Relaxed structures: P6/mmm BaAg5(10-10) on Fdd2 Y3Ge5(010)

3 cells of BaAg5(10-10) on 2 of Y3Ge5(010), with [1-210] along [100]; the film is strained by +0.5% and −1.4% in the plane and +0.6% along its normal. The learned potential PET-MAD placed the film on the substrate, for up to three pairs of terminations. DFT then relaxed up to 6 Å on each side of the interface, with the rest of the substrate held and the rest of the film rigid, and the same atoms of each slab alone.

The interface (45 Ag, 9 Ba, 30 Ge and 18 Y atoms), relaxed in r2SCAN+rVV10:
102
Lattice="5.7444 0 0 0 13.6906 0 0 0 40.32" pbc="T T F"
Ge 0.195 5.75 6.896
Ge 3.067 12.596 6.896
Ge 2.785 1.303 7.026
Ge 5.658 8.149 7.026
Y 0.028 0.097 7.193
Y 2.9 6.943 7.193
Ge 4.243 4.589 8.31
Ge 1.371 11.434 8.31
Y 1.488 3.541 8.484
Y 4.361 10.387 8.484
Ge 4.549 2.187 8.742
Ge 1.677 9.032 8.742
Y 2.895 0.012 9.953
Ge 2.914 6.042 9.964
Y 0.023 6.857 9.953
Ge 0.042 12.887 9.964
Ge 1.068 2.108 11.005
Ge 3.94 8.953 11.005
Y 4.229 3.51 11.377
Ge 1.431 4.587 11.424
Y 1.357 10.356 11.377
Ge 4.303 11.432 11.424
Ge 2.867 1.181 12.735
Ge 5.739 8.026 12.735
Y 5.665 0.102 12.814
Y 2.793 6.947 12.814
Ge 5.398 5.548 13.131
Ge 2.526 12.394 13.131
Y 1.427 3.453 14.194
Y 4.306 10.279 14.244
Ge 4.261 2.617 14.267
Ge 1.418 9.504 14.292
Ge 0.376 12.378 15.328
Ge 3.148 5.592 15.445
Ge 0.128 1.243 15.603
Y 2.968 0.114 15.685
Ge 2.872 8.043 15.724
Y 0.103 6.911 15.769
Y 4.353 3.427 17.1
Ge 1.546 4.282 17.109
Ge 4.367 11.532 17.14
Y 1.504 10.332 17.227
Ge 4.429 9.109 17.422
Y 0.054 0.195 18.168
Y 2.977 6.698 18.415
Ge 2.826 1.371 18.546
Ge 0.028 5.481 18.637
Ge 2.764 12.558 18.885
Ag 0.291 7.957 19.107
Ag 0.476 2.806 19.685
Ag 0.171 11.643 19.953
Ag 4.431 0.449 20.788
Ag 4.48 4.921 20.798
Ag 1.579 5.101 20.826
Ag 1.705 9.506 20.754
Ag 4.496 9.495 20.773
Ag 1.444 0.412 20.943
Ag 2.963 2.703 21.401
Ag 3.108 7.263 21.531
Ag 3.076 11.819 21.494
Ba 0.191 7.307 23.082
Ba 0.131 2.661 23.186
Ag 3.054 4.96 23.241
Ba 0.166 11.833 23.246
Ag 3.028 0.436 23.279
Ag 3.051 9.568 23.263
Ag 3.041 2.708 24.91
Ag 3.041 7.272 24.91
Ag 3.041 11.835 24.91
Ag 1.603 0.427 25.753
Ag 4.474 0.428 25.756
Ag 1.603 4.991 25.753
Ag 4.474 4.992 25.756
Ag 1.603 9.554 25.753
Ag 4.474 9.556 25.756
Ag 0.168 2.708 26.598
Ag 0.168 7.272 26.598
Ag 0.168 11.835 26.598
Ag 0.168 0.427 28.291
Ba 3.04 2.71 28.292
Ag 0.168 4.99 28.291
Ba 3.04 7.273 28.292
Ag 0.168 9.554 28.291
Ba 3.04 11.837 28.292
Ag 0.168 2.708 30.017
Ag 0.168 7.271 30.017
Ag 0.168 11.835 30.017
Ag 1.588 0.427 30.813
Ag 4.494 0.427 30.817
Ag 1.588 4.99 30.813
Ag 4.494 4.99 30.817
Ag 1.588 9.554 30.813
Ag 4.494 9.554 30.817
Ag 3.042 2.708 31.589
Ag 3.042 7.272 31.589
Ag 3.042 11.835 31.589
Ag 3.034 0.428 33.257
Ag 3.034 4.991 33.257
Ag 3.034 9.555 33.257
Ba 0.171 2.713 33.448
Ba 0.171 7.276 33.448
Ba 0.171 11.84 33.448

The strained slab of P6/mmm BaAg5(10-10) alone (45 Ag and 9 Ba atoms), relaxed in r2SCAN+rVV10:
54
Lattice="5.7444 0 0 0 13.6906 0 0 0 26.88" pbc="T T F"
Ag 0.174 2.755 6.754
Ag 0.174 7.319 6.755
Ag 0.175 11.883 6.755
Ag 1.578 0.474 7.493
Ag 4.516 0.473 7.493
Ag 1.578 5.037 7.493
Ag 4.515 5.037 7.493
Ag 1.578 9.601 7.493
Ag 4.515 9.601 7.493
Ag 3.047 2.755 8.069
Ag 3.046 7.319 8.07
Ag 3.046 11.882 8.071
Ag 3.047 0.473 9.931
Ba 0.174 2.756 9.922
Ag 3.047 5.036 9.93
Ba 0.174 7.319 9.922
Ag 3.046 9.6 9.931
Ba 0.174 11.882 9.923
Ag 3.047 2.754 11.61
Ag 3.047 7.317 11.61
Ag 3.047 11.881 11.61
Ag 1.609 0.473 12.453
Ag 4.481 0.474 12.455
Ag 1.609 5.036 12.453
Ag 4.481 5.037 12.455
Ag 1.609 9.6 12.453
Ag 4.481 9.601 12.455
Ag 0.174 2.754 13.298
Ag 0.174 7.317 13.298
Ag 0.174 11.881 13.298
Ag 0.174 0.472 14.991
Ba 3.046 2.755 14.991
Ag 0.174 5.036 14.991
Ba 3.046 7.319 14.991
Ag 0.174 9.599 14.991
Ba 3.046 11.882 14.991
Ag 0.174 2.753 16.716
Ag 0.174 7.317 16.716
Ag 0.174 11.88 16.716
Ag 1.594 0.472 17.512
Ag 4.5 0.472 17.517
Ag 1.594 5.036 17.512
Ag 4.5 5.036 17.517
Ag 1.594 9.6 17.512
Ag 4.5 9.599 17.517
Ag 3.048 2.754 18.289
Ag 3.048 7.318 18.289
Ag 3.048 11.881 18.289
Ag 3.04 0.473 19.956
Ag 3.04 5.037 19.956
Ag 3.04 9.6 19.956
Ba 0.177 2.759 20.147
Ba 0.177 7.322 20.147
Ba 0.177 11.886 20.147

The interface (45 Ag, 9 Ba, 30 Ge and 18 Y atoms), relaxed in r2SCAN+rVV10:
102
Lattice="5.7444 0 0 0 13.6906 0 0 0 40.32" pbc="T T F"
Ge 0.195 5.75 6.62
Ge 3.067 12.596 6.62
Ge 2.785 1.303 6.749
Ge 5.658 8.149 6.749
Y 0.028 0.097 6.916
Y 2.9 6.943 6.916
Ge 4.243 4.589 8.034
Ge 1.371 11.434 8.034
Y 1.488 3.541 8.208
Y 4.361 10.387 8.208
Ge 4.549 2.187 8.466
Ge 1.677 9.032 8.466
Y 2.895 0.012 9.676
Ge 2.914 6.042 9.687
Y 0.023 6.857 9.676
Ge 0.042 12.887 9.687
Ge 1.068 2.108 10.728
Ge 3.94 8.953 10.728
Y 4.229 3.51 11.1
Ge 1.431 4.587 11.147
Y 1.357 10.356 11.1
Ge 4.303 11.432 11.147
Y 5.665 0.102 12.538
Ge 2.867 1.181 12.459
Y 2.793 6.947 12.538
Ge 5.739 8.026 12.459
Ge 5.398 5.548 12.854
Ge 2.526 12.394 12.854
Y 1.446 3.456 13.907
Ge 4.273 2.552 14.004
Ge 1.425 9.433 13.995
Y 4.339 10.293 13.973
Ge 0.317 12.44 15.132
Ge 3.069 5.657 15.168
Y 3.031 0.062 15.424
Ge 0.213 1.287 15.4
Y 0.097 6.946 15.476
Ge 3.004 8.128 15.525
Y 4.288 3.495 16.775
Ge 1.449 4.336 16.819
Y 1.627 10.37 16.871
Ge 4.482 11.4 16.969
Ge 4.939 8.933 17.639
Y 0.073 0.16 17.934
Y 2.871 6.715 18.089
Ge 2.866 1.331 18.165
Ge 5.68 5.657 18.262
Ge 2.874 12.505 18.626
Ag 3.085 9.432 19.815
Ba 0.98 3.131 20.253
Ba 0.237 11.451 20.398
Ag 3.752 0.52 20.502
Ag 3.812 5.1 20.472
Ba 0.318 7.668 20.611
Ag 3.286 7.399 22.006
Ag 3.312 11.903 22.109
Ag 3.746 2.795 22.16
Ag 5.049 0.448 22.921
Ag 2.123 0.571 22.902
Ag 2.169 5.053 22.933
Ag 2.038 9.641 22.915
Ag 5.013 5.141 23.018
Ag 4.839 9.64 23.071
Ag 0.691 2.802 23.721
Ag 0.724 7.358 23.84
Ag 0.712 11.919 23.756
Ag 0.698 0.511 25.464
Ba 3.57 2.794 25.465
Ag 0.698 5.074 25.464
Ba 3.57 7.357 25.465
Ag 0.698 9.638 25.464
Ba 3.57 11.921 25.465
Ag 0.698 2.792 27.157
Ag 0.698 7.356 27.157
Ag 0.698 11.919 27.157
Ag 2.132 0.512 28.003
Ag 5.005 0.511 28.001
Ag 2.132 5.076 28.003
Ag 5.005 5.075 28.001
Ag 2.132 9.639 28.003
Ag 5.005 9.638 28.001
Ag 3.571 2.792 28.846
Ag 3.571 7.356 28.846
Ag 3.571 11.919 28.846
Ag 3.572 0.512 30.52
Ba 0.699 2.794 30.521
Ag 3.572 5.075 30.52
Ba 0.699 7.358 30.521
Ag 3.572 9.639 30.52
Ba 0.699 11.921 30.521
Ag 3.571 2.794 32.368
Ag 3.571 7.358 32.368
Ag 3.571 11.921 32.368
Ag 2.104 0.513 32.973
Ag 5.039 0.513 32.971
Ag 2.104 5.076 32.973
Ag 5.039 5.077 32.971
Ag 2.104 9.64 32.973
Ag 5.039 9.64 32.971
Ag 0.699 2.794 33.719
Ag 0.699 7.358 33.719
Ag 0.699 11.921 33.719

The strained slab of P6/mmm BaAg5(10-10) alone (45 Ag and 9 Ba atoms), relaxed in r2SCAN+rVV10:
54
Lattice="5.7444 0 0 0 13.6906 0 0 0 26.88" pbc="T T F"
Ba 0.706 2.799 6.734
Ba 0.706 7.363 6.734
Ba 0.706 11.926 6.734
Ag 3.568 0.514 6.926
Ag 3.568 5.078 6.926
Ag 3.568 9.641 6.926
Ag 3.578 2.795 8.593
Ag 3.578 7.358 8.593
Ag 3.578 11.922 8.593
Ag 2.123 0.513 9.371
Ag 5.029 0.513 9.364
Ag 2.123 5.077 9.371
Ag 5.029 5.076 9.364
Ag 2.123 9.64 9.371
Ag 5.029 9.64 9.364
Ag 0.703 2.794 10.164
Ag 0.703 7.357 10.164
Ag 0.703 11.921 10.164
Ag 0.702 0.513 11.891
Ba 3.574 2.796 11.891
Ag 0.702 5.076 11.891
Ba 3.574 7.359 11.891
Ag 0.702 9.64 11.891
Ba 3.574 11.923 11.891
Ag 0.703 2.794 13.584
Ag 0.703 7.358 13.584
Ag 0.703 11.921 13.584
Ag 2.137 0.515 14.429
Ag 5.01 0.513 14.427
Ag 2.137 5.078 14.429
Ag 5.01 5.077 14.427
Ag 2.137 9.642 14.429
Ag 5.01 9.64 14.427
Ag 3.575 2.794 15.272
Ag 3.575 7.358 15.272
Ag 3.575 11.921 15.272
Ag 3.576 0.514 16.946
Ba 0.703 2.796 16.948
Ag 3.576 5.077 16.946
Ba 0.703 7.36 16.948
Ag 3.576 9.641 16.946
Ba 0.703 11.924 16.948
Ag 3.576 2.796 18.795
Ag 3.576 7.36 18.795
Ag 3.576 11.923 18.795
Ag 2.108 0.515 19.4
Ag 5.044 0.515 19.397
Ag 2.108 5.078 19.4
Ag 5.044 5.079 19.397
Ag 2.108 9.642 19.4
Ag 5.044 9.642 19.397
Ag 0.703 2.796 20.146
Ag 0.703 7.36 20.146
Ag 0.703 11.924 20.146

The interface (45 Ag, 9 Ba, 30 Ge and 18 Y atoms), relaxed in r2SCAN+rVV10:
102
Lattice="5.7444 0 0 0 13.6906 0 0 0 40.32" pbc="T T F"
Ge 1.468 2.582 6.801
Ge 4.341 9.428 6.801
Y 4.356 3.27 7.044
Y 1.484 10.115 7.044
Ge 0.234 5.563 7.856
Ge 3.107 12.409 7.856
Y 0.058 0.102 8.297
Ge 2.834 1.153 8.293
Y 2.93 6.947 8.297
Ge 5.706 7.998 8.293
Y 1.511 3.538 9.729
Ge 4.337 4.604 9.657
Y 4.384 10.383 9.729
Ge 1.464 11.449 9.657
Ge 4.619 2.115 10.049
Ge 1.746 8.96 10.049
Ge 2.857 6.072 11.128
Ge 5.73 12.918 11.128
Y 5.718 6.843 11.161
Y 2.846 13.688 11.161
Ge 1.09 2.126 12.263
Ge 3.962 8.971 12.263
Y 4.229 3.524 12.579
Y 1.357 10.369 12.579
Ge 1.431 4.604 12.658
Ge 4.303 11.449 12.658
Y 5.663 0.102 14.003
Ge 2.867 1.183 13.958
Ge 5.721 8.022 14.012
Y 2.785 6.943 14.053
Ge 5.392 5.527 14.401
Ge 2.513 12.386 14.358
Ge 4.368 2.627 15.431
Y 4.309 10.287 15.445
Y 1.49 3.429 15.467
Ge 1.471 9.497 15.491
Ge 0.395 12.39 16.509
Ge 3.167 5.578 16.647
Y 2.923 0.149 16.857
Y 0.032 6.928 16.964
Ge 5.688 1.101 17.056
Ge 2.724 7.991 17.137
Y 4.378 3.466 18.22
Ge 4.522 9.162 18.335
Y 1.389 10.407 18.349
Ge 4.306 11.693 18.278
Ge 1.392 4.739 18.439
Ge 1.622 2.253 18.497
Ag 3.493 5.82 19.899
Ag 3.568 1.142 20.015
Ag 3.51 10.321 20.442
Ag 5.005 8.018 20.718
Ag 5.049 12.598 20.713
Ag 2.146 3.495 20.936
Ag 2.121 8.034 20.895
Ag 2.144 12.616 20.908
Ag 4.902 3.469 21.119
Ag 0.615 5.755 21.273
Ag 0.639 1.202 21.384
Ag 0.701 10.32 21.603
Ba 3.519 1.168 23.338
Ba 3.516 5.782 23.283
Ag 0.586 7.995 23.308
Ag 0.595 12.632 23.315
Ag 0.728 3.481 23.396
Ba 3.49 10.3 23.493
Ag 0.637 1.193 25.041
Ag 0.637 5.756 25.041
Ag 0.637 10.32 25.041
Ag 2.071 3.476 25.887
Ag 4.944 3.475 25.885
Ag 2.071 8.04 25.887
Ag 4.944 8.039 25.885
Ag 2.071 12.604 25.887
Ag 4.944 12.602 25.885
Ag 3.509 1.193 26.73
Ag 3.509 5.756 26.73
Ag 3.509 10.32 26.73
Ba 0.636 1.194 28.423
Ag 3.509 3.475 28.423
Ba 0.636 5.758 28.423
Ag 3.509 8.038 28.423
Ba 0.636 10.321 28.423
Ag 3.509 12.602 28.423
Ag 3.509 1.192 30.148
Ag 3.509 5.756 30.148
Ag 3.509 10.319 30.148
Ag 2.09 3.475 30.949
Ag 4.929 3.475 30.944
Ag 2.09 8.038 30.949
Ag 4.929 8.038 30.944
Ag 2.09 12.602 30.949
Ag 4.929 12.602 30.944
Ag 0.639 1.193 31.72
Ag 0.639 5.756 31.72
Ag 0.639 10.32 31.72
Ag 0.63 3.476 33.388
Ag 0.63 8.039 33.388
Ag 0.63 12.603 33.388
Ba 3.512 1.197 33.579
Ba 3.512 5.761 33.579
Ba 3.512 10.324 33.579
